Relaxed structures: amorphous Si55Al45 oxynitride with 48% N

A learned potential made each cell by melting and quenching, and DFT then relaxed it at 0 K.

A cell of the glass, with its volume free (Al19N29O31Si23), relaxed in r2SCAN+rVV10:
102
Lattice="10.4679 0 0 0 10.4679 0 0 0 10.4679" pbc="T T T"
N 7.932 3.017 0.035
N 2.175 0.649 0.367
O 5.942 1.241 0.362
Al 7.484 4.965 0.521
Al 4.121 1.336 0.564
N 5.671 4.392 0.586
Si 2.911 9.479 0.61
Al 5.968 9.879 0.703
Al 1.261 4.707 0.887
O 2.888 5.525 0.94
O 0.157 6.253 0.906
Si 0.918 1.522 1.292
Al 0.34 8.017 1.401
N 2.186 8.205 1.383
N 4.226 10.151 1.528
O 1.56 3.059 1.563
Al 8.101 2.231 1.757
O 4.13 2.625 1.775
O 8.177 0.495 1.873
Si 2.909 6.853 2.02
Si 5.314 3.729 2.135
N 6.558 8.737 2.108
O 7.89 5.376 2.19
O 4.471 6.881 2.519
O 10.077 8.883 2.7
N 9.337 3.246 2.813
N 0.535 1.04 2.897
N 6.747 3.127 2.948
Si 7.343 10.004 2.9
Al 3.032 2.813 3.2
O 1.931 6.364 3.194
Si 5.613 7.895 3.304
Si 4.441 10.452 3.333
N 6.056 0.594 3.421
O 4.346 4.331 3.375
Si 8.099 4.311 3.393
Si 0.171 2.61 3.652
Si 0.35 9.883 3.732
N 3.487 1.223 3.987
N 1.636 3.489 4.127
O 1.707 9.075 4.116
N 4.57 8.951 4.209
O 8.031 9.484 4.239
Si 6.556 1.928 4.287
N 6.193 6.682 4.37
Al 4.595 5.714 4.51
Al 1.847 7.383 4.639
N 8.004 4.581 5.127
N 7.957 1.666 5.158
O 10.232 2.701 5.326
N 10.178 10.307 5.305
Si 8.476 0.036 5.427
O 5.5 2.563 5.39
O 3.304 6.52 5.453
Si 1.301 3.196 5.746
Si 6.923 5.851 5.66
O 0.553 6.83 5.656
Al 3.793 1.456 5.783
Al 4.184 9.096 6.039
O 1.92 1.672 6.173
Al 8.69 3.038 6.161
N 5.378 5.127 6.252
Al 1.132 0.035 6.401
O 2.405 9.215 6.528
O 4.592 0.196 6.612
O 7.572 10.058 6.657
Si 5.444 3.515 6.762
O 3.892 2.901 6.986
N 1.1 4.411 6.958
O 7.56 6.612 6.972
Si 0.826 6.162 7.071
Al 3.85 6.163 7.227
O 4.623 7.866 7.426
O 2.145 6.899 7.802
N 9.44 2.835 7.958
O 6.364 3.098 8.025
N 10.115 6.55 8.222
Al 2.034 8.697 8.195
Si 8.441 6.94 8.284
Al 7.226 9.882 8.285
N 0.777 10.227 8.273
Si 0.485 3.571 8.37
Si 3.32 3.232 8.532
O 8.468 8.57 8.5
N 3.713 4.845 8.622
N 1.807 2.481 8.693
O 8.386 0.549 9.117
Si 4.754 8.344 9.066
Al 9.682 9.686 9.212
Si 1.267 1.016 9.358
N 5.983 9.389 9.422
Si 8.958 2.108 9.466
N 3.262 9.085 9.455
O 4.261 2.376 9.562
Al 6.114 2.757 9.831
N 0.374 4.448 9.794
Si 9.965 5.887 9.835
N 8.251 6.061 9.766
O 4.924 6.987 9.918
Al 4.316 5.426 10.231
N 10.36 1.508 10.35
O 10.366 8.741 10.401

A cell of the glass, with its volume free (Al19N29O31Si23), relaxed in r2SCAN+rVV10:
102
Lattice="10.4695 0 0 0 10.4695 0 0 0 10.4695" pbc="T T T"
N 0.151 4.148 0.041
Si 5.987 2.472 0.192
Si 3.954 4.301 0.269
N 4.251 8.364 0.324
Si 8.464 9.186 0.336
N 4.738 5.794 0.43
N 9.553 7.843 0.415
Al 8.567 1.317 0.479
Al 1.301 5.441 0.707
Al 1.161 7.915 0.682
O 0.969 1.604 0.846
O 7.069 8.467 0.809
N 1.594 9.612 0.871
O 2.509 4.241 0.956
N 4.634 2.928 1.057
Al 3.492 9.846 1.119
O 6.926 1.468 1.227
O 7.914 5.705 1.172
Si 0.274 3.049 1.276
O 9.264 10.316 1.343
Si 4.123 7.045 1.429
O 9.265 2.419 1.745
Si 8.938 6.765 1.748
N 2.378 6.818 1.834
Al 0.505 0.124 1.956
O 10.397 6.031 2.006
N 3.508 0.694 2.411
Si 6.617 8.225 2.368
Si 4.156 2.239 2.591
N 5.186 7.39 2.728
O 0.537 3.579 2.818
Si 6.733 0.98 2.867
N 6.731 9.795 3.02
N 8.024 7.41 3.134
O 5.588 1.972 3.34
Si 2.205 7.273 3.482
O 2.839 8.707 3.525
Al 9.276 2.859 3.565
N 0.872 0.151 3.685
O 3.453 3.284 3.685
Al 0.188 5.189 3.7
O 7.986 1.571 3.753
O 8.937 4.652 3.878
Al 2.751 10.378 3.859
O 0.805 6.86 4.17
Al 7.797 5.944 4.395
Al 5.019 6.807 4.46
O 3.186 6.42 4.586
Al 7.404 9.237 4.632
N 6.091 5.358 4.688
Si 10.434 0.241 5.071
N 9.862 1.945 5.261
Si 3.456 3.28 5.348
N 0.873 4.588 5.332
N 9.145 9.472 5.328
O 5.723 8.411 5.357
O 6.619 0.222 5.51
N 3.711 10.437 5.528
Al 7.875 1.622 5.647
N 2.133 2.276 5.793
O 4.971 2.862 5.789
O 7.496 3.287 5.835
Si 6.103 4.091 5.832
Si 2.092 5.674 5.816
Si 5.236 9.902 6.043
Si 0.581 3.058 6.075
N 8.234 6.822 6.086
Si 9.241 8.11 6.338
Si 2.547 0.785 6.441
N 3.337 4.673 6.425
N 1.006 10.4 6.443
O 1.713 6.821 6.856
O 8.06 1.026 7.405
N 5.978 4.87 7.369
Al 7.45 5.96 7.575
N 10.453 3.06 7.698
Si 4.35 4.97 7.792
N 9.971 8.294 7.842
Si 0.735 9.487 7.839
N 5.478 10.041 7.788
O 3.142 1.135 7.914
Al 9.616 1.484 8.197
O 4.026 6.596 8.296
Al 2.347 7.229 8.414
Si 6.923 0.388 8.511
O 2.138 8.989 8.453
Si 4.431 0.628 8.764
N 8.853 5.352 8.797
O 0.356 0.305 8.899
Si 9.793 3.885 9.074
O 3.906 4.055 9.086
O 6.737 6.775 9.082
Al 9.939 6.901 9.19
N 5.808 1.476 9.282
O 8.995 2.398 9.583
N 8.07 10.333 9.645
Al 5.101 7.18 9.663
N 1.235 6.683 9.765
O 3.493 0.446 10.109
Al 1.701 0.475 10.081
Al 7.335 5.35 10.1
O 6.812 3.73 10.19

A cell of the glass, with its volume free (Al19N29O31Si23), relaxed in r2SCAN+rVV10:
102
Lattice="10.5855 0 0 0 10.5855 0 0 0 10.5855" pbc="T T T"
Si 9.881 5.949 0.172
O 5.08 6.389 0.278
O 9.637 7.484 0.622
O 8.622 5.058 0.658
Si 8.733 8.802 0.668
O 0.737 1.392 0.809
N 3.144 4.203 0.813
N 7.025 8.827 0.84
Si 2.967 8.46 0.902
Al 5.033 4.832 1.032
Si 3.514 2.465 1.171
O 4.384 9.104 1.368
O 0.301 5.559 1.478
Al 6.625 1.367 1.602
O 2.702 7.027 1.58
N 1.768 9.478 1.6
N 9.575 9.733 1.715
O 5.038 2.22 1.772
Si 1.575 0.579 1.968
Al 2.058 5.505 1.99
Si 5.815 9.013 2.057
N 2.806 1.601 2.452
Si 0.372 9.124 2.561
N 8.087 1.878 2.659
O 8.22 6.342 2.678
N 5.568 4.946 2.81
N 5.964 10.568 2.827
Al 9.334 0.528 2.863
Al 9.913 6.228 3.039
Si 6.697 6.17 3.105
N 5.991 7.756 3.17
Al 4.425 1.155 3.316
N 0.586 0.184 3.375
N 0.193 7.782 3.615
O 1.699 5.234 3.702
O 8.665 10.077 4.214
Si 8.079 2.349 4.272
Al 6.924 10.176 4.347
O 4.914 2.445 4.543
Al 5.234 4.199 4.494
N 9.806 5.296 4.649
O 7.415 3.784 4.729
Al 1.857 0.182 4.777
N 3.701 0.206 4.769
Si 5.856 7.569 4.851
N 6.825 6.153 4.961
O 2.017 8.988 5.046
N 9.516 1.99 5.068
Si 0.891 5.123 5.129
O 7.072 1.24 5.162
Si 8.223 5.149 5.334
O 4.235 7.436 5.297
Si 0.749 7.988 5.252
Al 9.609 0.042 5.623
N 6.157 9.027 5.594
Al 3.763 9.182 5.633
N 4.021 4.692 5.845
Al 4.472 1.352 5.981
N 1.338 3.686 5.994
O 0.813 0.833 6.086
Si 0.192 2.4 6.133
O 10.27 8.96 6.104
N 1.369 6.563 6.249
Al 3.567 6.314 6.505
Si 2.985 3.669 6.728
Si 7.138 1.058 6.851
O 3.315 2.132 6.95
N 8.518 4.918 6.995
O 5.625 0.547 7.079
N 8.303 10.381 7.097
Al 6.956 8.986 7.204
N 3.285 9.397 7.354
O 8.32 7.719 7.466
N 7.196 2.5 7.624
O 10.019 2.612 7.57
Si 8.622 3.391 7.794
Al 9.489 9.086 7.924
O 4.397 6.983 8.027
Si 8.509 6.195 8.142
O 3.125 4.332 8.259
Al 0.891 6.735 8.325
O 0.515 8.509 8.468
Si 4.147 8.636 8.545
Al 1.924 9.641 8.611
N 5.924 8.807 8.83
O 1.184 0.595 8.913
N 9.947 6.023 9.033
N 7.205 5.949 9.136
Al 6.722 2.376 9.449
O 8.431 3.473 9.428
Al 5.695 6.829 9.358
O 1.858 5.977 9.602
O 8.55 9.352 9.618
O 1.206 3.307 9.661
Si 2.384 4.457 9.717
N 3.032 8.724 9.806
Si 1.495 1.731 9.979
Si 6.845 9.769 10.001
Si 7.485 4.649 10.191
O 3.128 1.727 10.341
N 6.685 0.81 10.366
N 6.137 3.741 10.544
